Relaxed crystal structures

Cs2PdH4 (P42/mnm), relaxed in r2SCAN+rVV10:
{"group": "P4_2/mnm", "cell": {"a": 6.139, "c": 8.751}, "sites": [["Cs", "4d", 0, 0.5, 0.25], ["Pd", "2a", 0, 0, 0], ["H", "4e", 0, 0, 0.1883], ["H", "4f", 0.19, 0.19, 0]]}

Cs2PtH4 (P42/mnm), relaxed in r2SCAN+rVV10:
{"group": "P4_2/mnm", "cell": {"a": 6.134, "c": 8.601}, "sites": [["Cs", "4d", 0, 0.5, 0.25], ["Pt", "2a", 0, 0, 0], ["H", "4e", 0, 0, 0.1918], ["H", "4f", 0.1902, 0.1902, 0]]}

Cs2ZnH4 (P-3m1), relaxed in r2SCAN+rVV10:
{"group": "P-3m1", "cell": {"a": 6.212, "c": 9.321}, "sites": [["Cs", "1a", 0, 0, 0], ["Cs", "1b", 0, 0, 0.5], ["Cs", "2d", "1/3", "2/3", 0.7586], ["Zn", "2d", "1/3", "2/3", 0.2792], ["H", "2d", "1/3", "2/3", 0.4536], ["H", "6i", 0.1887, 0.8113, 0.222]]}

K2ZnH4 (Fddd), relaxed in r2SCAN+rVV10:
{"group": "Fddd", "origin": 2, "cell": {"a": 6.545, "b": 13.842, "c": 10.623}, "sites": [["K", "16g", 0.125, 0.125, 0.4435], ["Zn", "8a", 0.125, 0.125, 0.125], ["H", "32h", 0.9795, 0.0587, 0.2177]]}

K2ZnH4 (P21/m), no spin, relaxed in r2SCAN+rVV10:
{"group": "P2_1/m", "cell": {"a": 5.636, "b": 5.762, "c": 7.771, "beta": 108.62}, "sites": [["K", "2e", 0.203, 0.75, 0.5216], ["K", "2e", 0.3179, 0.75, 0.0814], ["Zn", "2e", 0.1939, 0.25, 0.2758], ["H", "2e", 0.3239, 0.25, 0.5007], ["H", "2e", 0.4044, 0.25, 0.1705], ["H", "4f", 0.0116, 0.0216, 0.223]]}

K2ZnH4 (P21/m), relaxed in r2SCAN+rVV10:
{"group": "P2_1/m", "cell": {"a": 5.637, "b": 5.76, "c": 7.777, "beta": 108.59}, "sites": [["K", "2e", 0.2033, 0.75, 0.5217], ["K", "2e", 0.3179, 0.75, 0.0813], ["Zn", "2e", 0.1936, 0.25, 0.2758], ["H", "2e", 0.3239, 0.25, 0.5005], ["H", "2e", 0.4043, 0.25, 0.1706], ["H", "4f", 0.0114, 0.0214, 0.223]]}

K2BeH4 (P21/m), relaxed in r2SCAN+rVV10:
{"group": "P2_1/m", "cell": {"a": 5.463, "b": 5.498, "c": 7.635, "beta": 105.72}, "sites": [["K", "2e", 0.2139, 0.75, 0.5266], ["K", "2e", 0.2906, 0.75, 0.0658], ["Be", "2e", 0.19, 0.25, 0.2758], ["H", "2e", 0.3027, 0.25, 0.4728], ["H", "2e", 0.3823, 0.25, 0.1734], ["H", "4f", 0.0269, 0.0382, 0.2309]]}

Na2BeH4 (P21/m), relaxed in r2SCAN+rVV10:
{"group": "P2_1/m", "cell": {"a": 4.982, "b": 4.947, "c": 6.618, "beta": 102.6}, "sites": [["Na", "2e", 0.2192, 0.75, 0.5302], ["Na", "2e", 0.2592, 0.75, 0.0439], ["Be", "2e", 0.2169, 0.25, 0.2833], ["H", "2e", 0.3281, 0.25, 0.5031], ["H", "2e", 0.4262, 0.25, 0.1619], ["H", "4f", 0.0406, 0.0201, 0.2356]]}

Li2BeH4 (Fd-3m), relaxed in r2SCAN+rVV10:
{"group": "Fd-3m", "origin": 2, "cell": {"a": 7.427}, "sites": [["Li", "16d", 0.5, 0.5, 0.5], ["Be", "8a", 0.125, 0.125, 0.125], ["H", "32e", 0.2407, 0.2407, 0.2407]]}
